Relaxed point defects in MgZn2Te3 (Cc)

Each is one defect in a periodic cell, named by the atoms that it adds and removes. Nearby atoms may have rearranged, and its site needn't be the most stable one. Unless it was free, the lattice is the bulk crystal's, which may come from another functional.

Fe in place of one Zn atom (FeMg8Te24Zn15, charge +1, atomic moments summing to 4.3 μB), relaxed in r2SCAN+rVV10:
48
Lattice="-6.297 6.5934 7.1425 -6.297 -6.5934 7.1425 8.8901 6.5934 7.1543" pbc="T T T"
Mg -1.23 -1.13 3.564
Te -2.522 1.193 4.358
Te 1.259 3.194 4.495
Mg -2.489 1.157 7.121
Zn -6.28 3.272 7.133
Zn 5.083 5.495 7.144
Mg -6.302 -5.482 7.155
Zn 1.292 3.248 7.153
Zn -2.488 5.495 7.17
Te -3.805 -1.207 7.918
Te 0.02 5.405 7.978
Te 7.585 5.392 7.968
Te 0.109 1.079 8.079
Te -3.808 3.39 8.069
Te 3.782 3.393 8.078
Mg -3.761 -1.126 10.723
Zn 0.044 1.082 10.727
Zn -3.748 3.346 10.723
Zn 3.858 3.296 10.719
Mg 0.024 5.467 10.735
Zn -3.737 7.674 10.727
Zn 3.862 7.736 10.717
Zn -7.521 -3.229 10.767
Zn -7.526 1.079 10.764
Te -5.026 1.191 11.535
Te -1.152 -1.087 11.639
Te 2.542 1.187 11.558
Te -8.845 3.199 11.613
Te -1.259 3.192 11.64
Te -4.927 5.508 11.648
Te -1.238 7.782 11.551
Te 2.522 9.797 11.646
Te -8.732 -1.079 11.658
Te 2.682 5.512 11.658
Mg -5.014 1.134 14.296
Zn -8.773 3.193 14.264
Zn -1.251 3.266 14.28
Zn -4.999 5.507 14.289
Fe 2.6 5.496 14.279
Mg -1.222 7.711 14.301
Te -2.501 5.41 15.137
Te -9.986 1.073 15.223
Te -2.386 1.082 15.22
Te -6.315 3.407 15.215
Te 1.285 3.442 15.218
Te 1.439 7.64 15.224
Zn -6.263 3.338 17.871
Mg -2.457 5.471 17.892

Fe in place of one Zn atom (FeMg8Te24Zn15, charge +3, atomic moments summing to 4.3 μB), relaxed in r2SCAN+rVV10:
48
Lattice="-6.297 6.5934 7.1425 -6.297 -6.5934 7.1425 8.8901 6.5934 7.1543" pbc="T T T"
Mg -1.242 -1.136 3.576
Te -2.512 1.199 4.344
Te 1.264 3.192 4.498
Mg -2.502 1.146 7.125
Zn -6.285 3.271 7.145
Mg -6.323 -5.472 7.171
Zn 1.285 3.252 7.166
Zn -2.481 5.493 7.177
Zn 5.068 5.481 7.178
Te -3.807 -1.222 7.908
Te 0.031 5.411 7.953
Te 7.588 5.383 7.954
Te 0.119 1.08 8.076
Te -3.8 3.397 8.056
Te 3.779 3.388 8.09
Mg -3.761 -1.127 10.73
Zn 0.03 1.082 10.747
Zn -3.753 3.345 10.726
Zn 3.843 3.288 10.743
Mg 0.032 5.471 10.719
Zn -3.745 7.681 10.744
Zn 3.864 7.743 10.725
Zn -7.52 -3.224 10.772
Zn -7.526 1.077 10.773
Te -5.019 1.198 11.523
Te 2.54 1.183 11.548
Te -1.233 7.788 11.524
Te -8.844 3.187 11.612
Te -1.255 3.198 11.62
Te -4.914 5.508 11.642
Te 2.53 9.795 11.637
Te -8.722 -1.079 11.655
Te -1.134 -1.087 11.656
Te 2.7 5.518 11.66
Mg -5.009 1.142 14.296
Zn -8.788 3.174 14.275
Zn -1.263 3.26 14.27
Zn -5.009 5.508 14.31
Fe 2.601 5.499 14.275
Mg -1.223 7.723 14.293
Te -2.498 5.409 15.103
Te -9.985 1.059 15.221
Te -2.369 1.082 15.22
Te -6.318 3.412 15.203
Te 1.274 3.453 15.214
Te 1.444 7.646 15.224
Zn -6.268 3.346 17.879
Mg -2.461 5.471 17.885

Fe in place of one Zn atom (FeMg8Te24Zn15, atomic moments summing to 3.7 μB), relaxed in HSE06:
48
Lattice="-6.297 6.5934 7.1425 -6.297 -6.5934 7.1425 8.8901 6.5934 7.1543" pbc="T T T"
Mg -1.248 -1.127 3.573
Te -2.534 1.174 4.401
Te 1.247 3.214 4.491
Fe -6.285 -1.095 7.139
Mg -2.49 1.128 7.148
Zn 1.295 3.258 7.149
Mg -6.306 -5.464 7.155
Zn -2.501 5.495 7.16
Zn 5.091 5.497 7.153
Te -3.756 -1.187 7.959
Te 0.007 5.409 7.978
Te 7.599 5.416 7.978
Te 0.11 1.085 8.078
Te -3.808 3.378 8.063
Te 3.789 3.38 8.06
Zn -7.548 -3.262 10.729
Mg -3.75 -1.124 10.71
Zn -7.544 1.096 10.728
Zn 0.048 1.094 10.73
Zn -3.749 3.334 10.72
Zn 3.849 3.324 10.714
Mg 0.055 5.468 10.729
Zn -3.745 7.688 10.724
Zn 3.852 7.701 10.718
Te -5.034 1.175 11.543
Te -1.237 7.769 11.55
Te -1.146 -1.087 11.644
Te 2.555 1.18 11.557
Te -8.849 3.21 11.632
Te -1.255 3.213 11.64
Te -4.938 5.507 11.642
Te 2.673 5.508 11.622
Te 2.541 9.808 11.64
Te -8.732 -1.086 11.651
Mg -5.004 1.114 14.292
Zn -8.779 3.241 14.287
Zn -1.217 3.255 14.297
Zn -5 5.499 14.294
Mg -1.208 7.715 14.3
Zn 2.589 9.858 14.297
Te -2.496 5.414 15.123
Te -9.993 1.084 15.215
Te -2.401 1.082 15.213
Te -6.292 3.376 15.209
Te 1.27 3.382 15.228
Te 1.39 7.688 15.235
Zn -6.251 3.334 17.867
Mg -2.447 5.474 17.876

Fe in place of one Zn atom (FeMg8Te24Zn15, charge -1, atomic moments summing to 2.8 μB), relaxed in HSE06:
48
Lattice="-6.297 6.5934 7.1425 -6.297 -6.5934 7.1425 8.8901 6.5934 7.1543" pbc="T T T"
Mg -1.267 -1.121 3.583
Te -2.552 1.176 4.419
Te 1.238 3.22 4.483
Fe -6.29 -1.092 7.144
Zn 1.303 3.256 7.138
Zn -2.514 5.494 7.14
Mg -2.51 1.088 7.17
Zn 5.1 5.498 7.163
Te -3.788 -1.186 7.974
Te 3.796 3.372 8.049
Te -0.004 5.404 7.967
Te 7.61 5.429 7.984
Te 0.112 1.088 8.077
Te -3.808 3.375 8.059
Zn -7.567 -3.28 10.678
Mg -3.738 -1.122 10.689
Zn -7.565 1.117 10.683
Zn 0.056 1.104 10.736
Zn -3.746 3.326 10.717
Zn 3.829 3.378 10.717
Mg 0.085 5.469 10.723
Zn 3.826 7.648 10.728
Zn -3.75 7.698 10.717
Te -5.045 1.173 11.538
Te -1.24 7.766 11.546
Te -8.733 -1.087 11.632
Te 2.567 1.187 11.552
Te -8.861 3.216 11.647
Te -1.254 3.221 11.642
Te -4.943 5.507 11.642
Te 2.554 9.801 11.65
Te -1.138 -1.085 11.652
Te 2.652 5.506 11.66
Mg -4.996 1.105 14.284
Mg 2.575 1.157 14.313
Zn -1.166 3.24 14.321
Zn -8.791 3.294 14.314
Zn -4.99 5.495 14.301
Mg -1.165 7.713 14.307
Zn 2.559 9.83 14.329
Te -2.481 5.409 15.115
Te -9.987 1.089 15.206
Te -2.403 1.081 15.213
Te -6.279 3.367 15.213
Te 1.296 3.401 15.21
Te 1.411 7.661 15.223
Zn -6.236 3.331 17.874
Mg -2.453 5.47 17.871

Fe in place of one Zn atom (FeMg8Te24Zn15, charge -2, atomic moments summing to 2.3 μB), relaxed in HSE06:
48
Lattice="-6.297 6.5934 7.1425 -6.297 -6.5934 7.1425 8.8901 6.5934 7.1543" pbc="T T T"
Mg -1.267 -1.117 3.588
Te -2.554 1.171 4.433
Te 1.237 3.216 4.466
Zn 1.307 3.24 7.108
Zn -2.509 5.501 7.138
Zn 5.096 5.498 7.149
Mg -6.302 -5.454 7.152
Zn -2.482 -3.278 7.175
Mg -2.519 1.078 7.193
Zn -6.297 3.261 7.168
Te -3.833 -1.188 7.985
Te 0.011 5.396 7.966
Te 7.603 5.428 7.99
Te 0.105 1.077 8.062
Te -3.782 3.379 8.068
Te 3.77 3.39 8.05
Zn -7.566 -3.291 10.677
Mg -3.731 -1.118 10.702
Zn -7.57 1.13 10.703
Zn 0.06 1.104 10.718
Zn -3.726 3.317 10.71
Zn 3.851 3.393 10.709
Mg 0.068 5.468 10.722
Zn 3.811 7.622 10.737
Zn -3.754 7.693 10.709
Te -5.041 1.177 11.543
Te 2.572 1.185 11.542
Te -1.243 7.77 11.541
Te -8.732 -1.092 11.631
Te -1.12 -1.092 11.631
Te -1.25 3.212 11.647
Te -4.936 5.495 11.631
Te 2.56 9.799 11.65
Te -8.854 3.228 11.656
Te 2.624 5.492 11.683
Mg -5.016 1.117 14.284
Zn -1.165 3.22 14.317
Zn -4.958 5.497 14.296
Fe 2.537 5.51 14.325
Mg -1.184 7.734 14.3
Te -2.454 5.41 15.12
Te -9.978 1.095 15.204
Te -2.42 1.07 15.22
Te -6.271 3.39 15.212
Te 1.281 3.377 15.214
Te 1.393 7.699 15.235
Zn -6.202 3.326 17.861
Mg -2.449 5.464 17.878

Co in place of one Zn atom (CoMg8Te24Zn15, charge +1, atomic moments summing to 1.9 μB), relaxed in r2SCAN+rVV10:
48
Lattice="-6.297 6.5934 7.1425 -6.297 -6.5934 7.1425 8.8901 6.5934 7.1543" pbc="T T T"
Mg -1.246 -1.133 3.558
Te -2.518 1.201 4.351
Te 1.253 3.196 4.496
Co -6.275 -1.098 7.128
Mg -2.508 1.139 7.119
Zn 5.062 5.494 7.149
Zn 1.285 3.25 7.162
Zn -2.474 5.495 7.187
Te -3.823 -1.198 7.902
Te 0.033 5.41 7.998
Te 7.577 5.392 7.951
Te 0.105 1.079 8.077
Te -3.803 3.394 8.063
Te 3.777 3.39 8.083
Zn -7.527 -3.235 10.713
Mg -3.782 -1.126 10.694
Zn -7.531 1.071 10.716
Zn 0.041 1.079 10.733
Zn -3.743 3.344 10.722
Zn 3.839 3.321 10.741
Zn -3.737 7.68 10.729
Zn 3.85 7.708 10.742
Mg 0.051 5.468 10.772
Te -5.03 1.193 11.533
Te 2.547 1.181 11.55
Te -1.165 -1.088 11.634
Te -8.842 3.181 11.601
Te -1.253 3.191 11.649
Te -4.924 5.508 11.646
Te -1.236 7.785 11.558
Te 2.531 9.802 11.638
Te -8.708 -1.086 11.667
Te 2.695 5.511 11.697
Mg -5.018 1.145 14.302
Mg 2.571 1.127 14.317
Zn -8.816 3.226 14.261
Zn -1.215 3.259 14.309
Zn -5.002 5.505 14.294
Mg -1.196 7.718 14.326
Zn 2.591 9.844 14.296
Te -2.495 5.408 15.123
Te -9.98 1.072 15.219
Te -2.388 1.082 15.23
Te -6.332 3.411 15.211
Te 1.306 3.454 15.19
Te 1.462 7.624 15.198
Zn -6.263 3.34 17.873
Mg -2.44 5.47 17.888

Co in place of one Zn atom (CoMg8Te24Zn15, charge +3, atomic moments summing to 1.9 μB), loosely relaxed in r2SCAN+rVV10:
48
Lattice="-6.297 6.5934 7.1425 -6.297 -6.5934 7.1425 8.8901 6.5934 7.1543" pbc="T T T"
Mg -1.268 -1.17 3.589
Te -2.468 1.257 4.302
Te 1.158 3.165 4.473
Mg -2.477 1.139 7.123
Mg -6.332 -5.474 7.197
Zn -6.279 -1.042 7.182
Zn -6.297 3.272 7.153
Zn 1.279 3.251 7.197
Zn -2.471 5.472 7.166
Zn 5.074 5.48 7.175
Te -3.763 -1.19 7.921
Te -3.799 3.391 8.034
Te 0.024 5.42 7.953
Te 7.581 5.39 7.969
Te 0.131 1.072 8.084
Te 3.767 3.393 8.08
Co -7.523 -3.25 10.695
Mg -3.786 -1.134 10.696
Zn -7.52 1.126 10.71
Zn -3.721 3.338 10.705
Zn 3.811 3.331 10.746
Mg 0.041 5.514 10.739
Zn -3.785 7.627 10.691
Zn 3.83 7.717 10.726
Zn 0.035 1.086 10.753
Te -5.014 1.199 11.507
Te -1.284 7.826 11.519
Te -8.625 -1.132 11.577
Te 2.548 1.189 11.573
Te -8.872 3.166 11.629
Te -1.227 3.218 11.638
Te -4.933 5.479 11.64
Te 2.533 9.798 11.644
Te -1.153 -1.087 11.653
Te 2.687 5.526 11.674
Mg -4.997 1.146 14.281
Zn -8.792 3.242 14.291
Zn -1.247 3.26 14.295
Zn -4.999 5.498 14.3
Mg -1.225 7.729 14.3
Te -2.492 5.412 15.114
Te -9.968 1.066 15.172
Te -2.371 1.078 15.223
Te -6.303 3.402 15.203
Te 1.415 7.701 15.209
Te 1.268 3.435 15.29
Zn -6.269 3.358 17.87
Mg -2.443 5.471 17.886

Co in place of one Zn atom (CoMg8Te24Zn15, charge -1, atomic moments summing to 1.9 μB), relaxed in r2SCAN+rVV10:
48
Lattice="-6.297 6.5934 7.1425 -6.297 -6.5934 7.1425 8.8901 6.5934 7.1543" pbc="T T T"
Mg -1.244 -1.141 3.57
Co -1.357 3.314 3.65
Te -2.523 1.145 4.374
Te 1.135 3.209 4.451
Mg -2.498 1.115 7.111
Zn -6.285 3.247 7.129
Zn 1.301 3.253 7.07
Zn -2.502 5.533 7.093
Zn 5.102 5.503 7.15
Te -3.796 -1.171 7.976
Te -3.788 3.399 8.044
Te 0.006 5.404 7.957
Te 7.613 5.406 7.958
Te 0.116 1.09 8.064
Te 3.78 3.394 8.062
Mg -3.783 -1.164 10.739
Zn -7.561 1.118 10.733
Zn 0.058 1.093 10.71
Zn -3.729 3.342 10.707
Zn 3.82 3.345 10.725
Mg 0.039 5.475 10.71
Zn 3.882 7.659 10.736
Zn -3.773 7.753 10.751
Te -5.031 1.2 11.526
Te -1.241 7.793 11.539
Te -8.69 -1.076 11.614
Te -1.143 -1.083 11.637
Te 2.556 1.181 11.551
Te -8.874 3.218 11.639
Te -1.242 3.2 11.643
Te -4.918 5.51 11.638
Te 2.556 9.795 11.625
Te 2.638 5.509 11.661
Mg -4.996 1.123 14.285
Mg 2.57 1.178 14.32
Zn -8.817 3.268 14.301
Zn -1.123 3.253 14.316
Zn 2.564 5.449 14.327
Zn -4.991 5.507 14.288
Mg -1.193 7.723 14.3
Te -2.482 5.402 15.105
Te -9.987 1.092 15.225
Te -2.383 1.088 15.215
Te -6.307 3.394 15.2
Te 1.42 7.682 15.225
Te 1.297 3.394 15.33
Zn -6.236 3.344 17.86
Mg -2.403 5.48 17.874

Co in place of one Zn atom (CoMg8Te24Zn15, charge -2, atomic moments summing to 1.1 μB), relaxed in r2SCAN+rVV10:
48
Lattice="-6.297 6.5934 7.1425 -6.297 -6.5934 7.1425 8.8901 6.5934 7.1543" pbc="T T T"
Mg -1.267 -1.119 3.6
Te -2.556 1.178 4.439
Te 1.236 3.208 4.49
Zn 1.321 3.244 7.133
Zn -2.492 5.502 7.146
Zn 5.11 5.5 7.145
Mg -6.316 -5.409 7.176
Zn -2.534 -3.228 7.202
Mg -2.546 1.043 7.204
Zn -6.35 3.196 7.213
Te -3.958 -1.184 7.938
Te 3.82 3.365 8.037
Te 0.033 5.407 7.967
Te 7.611 5.43 7.991
Te 0.122 1.073 8.077
Te -3.796 3.388 8.068
Zn -7.583 -3.291 10.657
Mg -3.739 -1.131 10.652
Zn -7.561 1.138 10.651
Zn 0.087 1.106 10.738
Zn -3.726 3.326 10.72
Zn 3.829 3.413 10.719
Mg 0.147 5.469 10.734
Zn 3.818 7.589 10.73
Zn -3.731 7.704 10.718
Te -5.029 1.18 11.542
Te -1.212 7.772 11.538
Te -8.708 -1.076 11.645
Te -1.119 -1.086 11.63
Te 2.589 1.193 11.551
Te -1.23 3.221 11.646
Te -8.86 3.209 11.67
Te -4.919 5.51 11.655
Te 2.576 9.768 11.674
Te 2.679 5.494 11.778
Co 2.493 5.492 14.247
Mg -4.969 1.128 14.291
Zn -1.074 3.238 14.336
Zn -4.949 5.489 14.319
Mg -1.083 7.714 14.318
Te -2.443 5.407 15.119
Te -9.964 1.096 15.213
Te -2.353 1.091 15.205
Te -6.287 3.386 15.219
Te 1.382 3.483 15.201
Te 1.511 7.554 15.206
Zn -6.187 3.333 17.879
Mg -2.439 5.455 17.888

Co in place of one Zn atom (CoMg8Te24Zn15, atomic moments summing to 2.6 μB), relaxed in r2SCAN+rVV10:
48
Lattice="-6.297 6.5934 7.1425 -6.297 -6.5934 7.1425 8.8901 6.5934 7.1543" pbc="T T T"
Mg -1.249 -1.13 3.569
Te -2.527 1.197 4.37
Te 1.25 3.204 4.497
Co -6.274 -1.097 7.132
Mg -2.504 1.126 7.132
Zn -6.297 3.243 7.144
Zn 1.298 3.251 7.152
Zn -2.493 5.497 7.157
Zn 5.089 5.494 7.157
Te -3.813 -1.198 7.933
Te 0.016 5.407 7.978
Te 7.596 5.397 7.969
Te 0.106 1.082 8.079
Te -3.806 3.39 8.065
Te 3.786 3.385 8.079
Zn -7.531 -3.237 10.711
Mg -3.755 -1.124 10.701
Zn -7.531 1.087 10.708
Zn 0.046 1.092 10.731
Zn -3.75 3.34 10.721
Zn 3.836 3.332 10.733
Mg 0.052 5.467 10.739
Zn -3.743 7.686 10.722
Zn 3.846 7.684 10.733
Te -5.032 1.187 11.542
Te -1.243 7.779 11.55
Te -1.148 -1.085 11.646
Te 2.548 1.181 11.554
Te -8.851 3.193 11.617
Te -1.263 3.201 11.647
Te -4.934 5.51 11.645
Te 2.532 9.792 11.643
Te -8.726 -1.08 11.651
Te 2.666 5.507 11.685
Mg -5.004 1.133 14.3
Mg 2.574 1.134 14.315
Zn -8.797 3.239 14.276
Zn -1.201 3.262 14.306
Zn -4.999 5.503 14.293
Mg -1.192 7.712 14.311
Te -2.5 5.409 15.126
Te -9.987 1.077 15.216
Te -2.384 1.083 15.225
Te -6.316 3.399 15.215
Te 1.3 3.44 15.205
Te 1.442 7.636 15.206
Zn -6.258 3.338 17.872
Mg -2.452 5.466 17.884

Co in place of one Zn atom (CoMg8Te24Zn15, charge +2, atomic moments summing to 2.6 μB), relaxed in r2SCAN+rVV10:
48
Lattice="-6.297 6.5934 7.1425 -6.297 -6.5934 7.1425 8.8901 6.5934 7.1543" pbc="T T T"
Mg -1.249 -1.139 3.567
Te -2.511 1.201 4.339
Te 1.254 3.201 4.495
Co -6.289 -1.098 7.139
Mg -2.509 1.134 7.115
Zn -6.294 3.25 7.144
Zn 1.278 3.26 7.169
Zn -2.485 5.498 7.17
Zn 5.067 5.489 7.167
Te -3.83 -1.202 7.887
Te 0.026 5.417 7.982
Te 7.587 5.38 7.952
Te 0.111 1.083 8.077
Te -3.795 3.398 8.058
Te 3.776 3.392 8.091
Zn -7.527 -3.237 10.716
Mg -3.768 -1.126 10.686
Zn -7.535 1.068 10.717
Zn 0.034 1.087 10.746
Zn -3.748 3.344 10.724
Zn -3.743 7.686 10.739
Zn 3.852 7.701 10.747
Zn 3.837 3.321 10.754
Mg 0.055 5.473 10.76
Te -5.028 1.193 11.519
Te 2.548 1.183 11.543
Te -1.147 -1.088 11.647
Te -8.837 3.173 11.597
Te -4.92 5.508 11.644
Te -1.235 7.791 11.551
Te 2.539 9.793 11.633
Te -8.704 -1.089 11.653
Te -1.253 3.197 11.651
Te 2.698 5.511 11.708
Mg -5.015 1.145 14.296
Mg 2.566 1.122 14.325
Zn -8.821 3.222 14.261
Zn -1.222 3.263 14.315
Zn -5.009 5.505 14.302
Mg -1.206 7.719 14.331
Te -2.505 5.405 15.121
Te -9.976 1.071 15.222
Te -2.378 1.084 15.232
Te -6.335 3.409 15.202
Te 1.311 3.452 15.184
Te 1.465 7.628 15.19
Zn -6.261 3.343 17.877
Mg -2.445 5.469 17.894

Co in place of one Zn atom (CoMg8Te24Zn15, charge +1, atomic moments summing to 3.4 μB), relaxed in HSE06:
48
Lattice="-6.297 6.5934 7.1425 -6.297 -6.5934 7.1425 8.8901 6.5934 7.1543" pbc="T T T"
Mg -1.256 -1.133 3.579
Te -2.525 1.179 4.382
Te 1.253 3.213 4.493
Co -6.287 -1.094 7.137
Mg -2.508 1.113 7.14
Zn -6.305 3.25 7.151
Zn 1.288 3.258 7.157
Zn -2.499 5.496 7.153
Zn 5.086 5.491 7.171
Te -3.792 -1.19 7.951
Te 0.013 5.414 7.97
Te 7.608 5.406 7.973
Te 0.108 1.084 8.074
Te -3.799 3.383 8.055
Te 3.791 3.378 8.072
Zn -7.542 -3.255 10.715
Mg -3.742 -1.123 10.705
Zn -7.541 1.091 10.719
Zn 0.039 1.095 10.739
Zn -3.757 3.335 10.722
Zn 3.833 3.337 10.736
Mg 0.06 5.47 10.725
Zn -3.751 7.692 10.732
Zn 3.845 7.691 10.735
Te -5.025 1.178 11.539
Te 2.558 1.179 11.547
Te -1.236 7.772 11.541
Te -8.726 -1.086 11.635
Te -8.848 3.2 11.628
Te -1.256 3.214 11.635
Te -4.935 5.509 11.641
Te 2.545 9.804 11.636
Te -1.133 -1.085 11.657
Te 2.667 5.514 11.655
Mg -5.001 1.122 14.297
Mg 2.573 1.13 14.314
Zn -8.804 3.248 14.292
Zn -1.21 3.259 14.302
Zn -5.005 5.499 14.306
Mg -1.196 7.714 14.305
Te -2.491 5.413 15.112
Te -9.987 1.076 15.214
Te -2.384 1.084 15.221
Te -6.303 3.382 15.203
Te 1.289 3.411 15.209
Te 1.418 7.662 15.22
Zn -6.261 3.337 17.874
Mg -2.452 5.473 17.874

Co in place of one Zn atom (CoMg8Te24Zn15, atomic moments summing to 2.7 μB), relaxed in HSE06:
48
Lattice="-6.297 6.5934 7.1425 -6.297 -6.5934 7.1425 8.8901 6.5934 7.1543" pbc="T T T"
Mg -1.249 -1.126 3.571
Te -2.531 1.181 4.389
Te 1.248 3.215 4.491
Co -6.276 -1.096 7.131
Mg -2.499 1.123 7.135
Zn -6.299 3.25 7.144
Mg -6.31 -5.465 7.157
Zn 1.296 3.255 7.151
Zn -2.495 5.496 7.157
Zn 5.088 5.494 7.159
Te -3.791 -1.185 7.952
Te 0.015 5.412 7.981
Te 7.6 5.406 7.975
Te 0.099 1.085 8.077
Te -3.803 3.379 8.06
Te 3.791 3.376 8.072
Zn -7.54 -3.251 10.715
Mg -3.75 -1.121 10.706
Zn -7.538 1.091 10.716
Zn 0.044 1.096 10.731
Zn -3.749 3.336 10.718
Zn 3.841 3.327 10.728
Mg 0.052 5.469 10.733
Zn -3.747 7.688 10.724
Zn 3.848 7.691 10.729
Te -5.033 1.178 11.545
Te -8.732 -1.084 11.646
Te -1.149 -1.086 11.646
Te 2.552 1.176 11.559
Te -8.849 3.207 11.624
Te -1.258 3.214 11.644
Te -4.94 5.507 11.644
Te -1.24 7.77 11.554
Te 2.539 9.806 11.64
Te 2.664 5.507 11.655
Mg -5 1.124 14.296
Zn -8.795 3.246 14.282
Zn -1.202 3.263 14.304
Zn -5.002 5.501 14.296
Mg -1.193 7.71 14.305
Te -2.495 5.415 15.126
Te -9.994 1.082 15.213
Te -2.395 1.086 15.221
Te -6.306 3.383 15.209
Te 1.298 3.411 15.21
Te 1.418 7.654 15.218
Zn -6.255 3.335 17.868
Mg -2.45 5.471 17.878

Co in place of one Zn atom (CoMg8Te24Zn15, charge -1, atomic moments summing to 1.9 μB), relaxed in HSE06:
48
Lattice="-6.297 6.5934 7.1425 -6.297 -6.5934 7.1425 8.8901 6.5934 7.1543" pbc="T T T"
Mg -1.265 -1.119 3.583
Te -2.553 1.175 4.423
Te 1.246 3.219 4.48
Mg -6.294 -5.466 7.14
Zn 1.303 3.253 7.137
Zn -2.494 5.496 7.139
Zn -2.518 -3.275 7.175
Mg -2.528 1.069 7.173
Zn 5.084 5.501 7.156
Te -3.871 -1.184 7.934
Te 0.011 5.405 7.978
Te 7.599 5.432 7.981
Te 0.103 1.084 8.071
Te -3.798 3.38 8.051
Te 3.793 3.374 8.063
Zn -7.558 -3.288 10.679
Mg -3.741 -1.124 10.652
Zn -7.55 1.124 10.68
Zn 0.06 1.099 10.73
Zn -3.74 3.329 10.711
Zn 3.823 3.394 10.737
Mg 0.119 5.467 10.74
Zn 3.816 7.626 10.749
Zn -3.741 7.694 10.715
Te -5.033 1.171 11.537
Te 2.575 1.178 11.538
Te -1.23 7.764 11.544
Te -8.714 -1.085 11.625
Te -1.145 -1.085 11.644
Te -8.858 3.216 11.646
Te -1.247 3.219 11.638
Te -4.938 5.505 11.639
Te 2.56 9.806 11.64
Te 2.666 5.504 11.748
Mg -5.002 1.115 14.284
Zn -1.168 3.23 14.315
Zn -4.983 5.497 14.299
Mg -1.158 7.726 14.306
Zn 2.574 9.863 14.313
Co 2.494 5.489 14.369
Te -2.468 5.412 15.104
Te -9.976 1.088 15.204
Te -2.411 1.082 15.225
Te 1.3 3.347 15.206
Te -6.291 3.38 15.21
Te 1.423 7.698 15.213
Zn -6.232 3.335 17.872
Mg -2.435 5.467 17.858

Co in place of one Zn atom (CoMg8Te24Zn15, charge +3), relaxed in HSE06:
48
Lattice="-6.297 6.5934 7.1425 -6.297 -6.5934 7.1425 8.8901 6.5934 7.1543" pbc="T T T"
Mg -1.205 -1.142 3.542
Te -2.498 1.186 4.308
Te 1.276 3.19 4.495
Mg -2.509 1.154 7.08
Zn -6.249 3.244 7.111
Mg -6.316 -5.478 7.173
Zn 1.268 3.238 7.178
Zn -2.469 5.489 7.197
Zn 5.076 5.485 7.156
Te -3.943 -1.228 7.923
Te 0.052 5.43 7.977
Te 7.592 5.358 7.952
Te 0.075 1.06 8.07
Te -3.787 3.37 8.059
Te 3.777 3.388 8.106
Zn 0.027 1.083 10.721
Zn -3.74 3.356 10.72
Mg -0.041 5.479 10.734
Zn -3.727 7.663 10.733
Zn 3.877 7.777 10.727
Zn -7.487 -3.196 10.79
Mg -3.769 -1.12 10.788
Zn -7.508 1.03 10.771
Zn 3.845 3.255 10.755
Te -5.02 1.201 11.527
Te -1.16 -1.08 11.641
Te 2.511 1.183 11.59
Te -8.838 3.195 11.574
Te -1.247 3.196 11.648
Te -4.917 5.505 11.644
Te -1.233 7.793 11.573
Te 2.5 9.793 11.638
Te -8.743 -1.087 11.66
Te 2.645 5.524 11.739
Zn -8.817 3.151 14.231
Co 2.683 5.499 14.187
Mg -5.016 1.177 14.305
Zn -1.24 3.326 14.279
Zn -5.016 5.508 14.272
Mg -1.23 7.689 14.314
Te -10.007 1.058 15.225
Te -2.358 1.104 15.221
Te -6.363 3.438 15.206
Te 1.406 3.675 15.174
Te -2.507 5.419 15.175
Te 1.546 7.428 15.158
Zn -6.291 3.349 17.864
Mg -2.482 5.478 17.93

Co in place of one Zn atom (CoMg8Te24Zn15, charge -3), relaxed in HSE06:
48
Lattice="-6.297 6.5934 7.1425 -6.297 -6.5934 7.1425 8.8901 6.5934 7.1543" pbc="T T T"
Mg -1.285 -1.116 3.605
Te -2.568 1.174 4.452
Te 1.226 3.226 4.47
Co -6.296 -1.097 7.142
Zn 1.319 3.261 7.117
Zn -2.532 5.497 7.122
Mg -6.351 -5.352 7.205
Zn -2.517 -3.187 7.218
Mg -2.55 1.012 7.215
Zn -6.384 3.153 7.246
Zn 5.12 5.498 7.165
Te -3.988 -1.177 7.931
Te 3.811 3.36 8.034
Te -0.002 5.411 7.965
Te 7.627 5.445 7.999
Te 0.123 1.085 8.071
Te -3.8 3.363 8.064
Zn -7.602 -3.308 10.58
Mg -3.711 -1.135 10.62
Zn -7.569 1.153 10.579
Zn 0.1 1.117 10.742
Zn -3.716 3.308 10.718
Zn 3.81 3.48 10.738
Mg 0.178 5.47 10.742
Zn -3.742 7.71 10.709
Zn 0.126 9.91 10.749
Zn 3.786 7.528 10.752
Te -5.03 1.155 11.527
Te -1.22 7.756 11.545
Te -8.716 -1.078 11.617
Te -1.102 -1.089 11.641
Te 2.602 1.203 11.57
Te -4.931 5.503 11.645
Te -8.864 3.213 11.674
Te -1.224 3.231 11.652
Te 2.594 9.768 11.683
Te 2.643 5.496 11.887
Mg -4.974 1.107 14.274
Zn -4.936 5.498 14.317
Mg -1.063 7.715 14.327
Zn -1.038 3.213 14.37
Te -2.433 5.412 15.114
Te -9.981 1.114 15.198
Te -2.389 1.072 15.215
Te -6.243 3.373 15.226
Te 1.414 3.591 15.151
Te 1.516 7.466 15.154
Mg -2.448 5.462 17.881
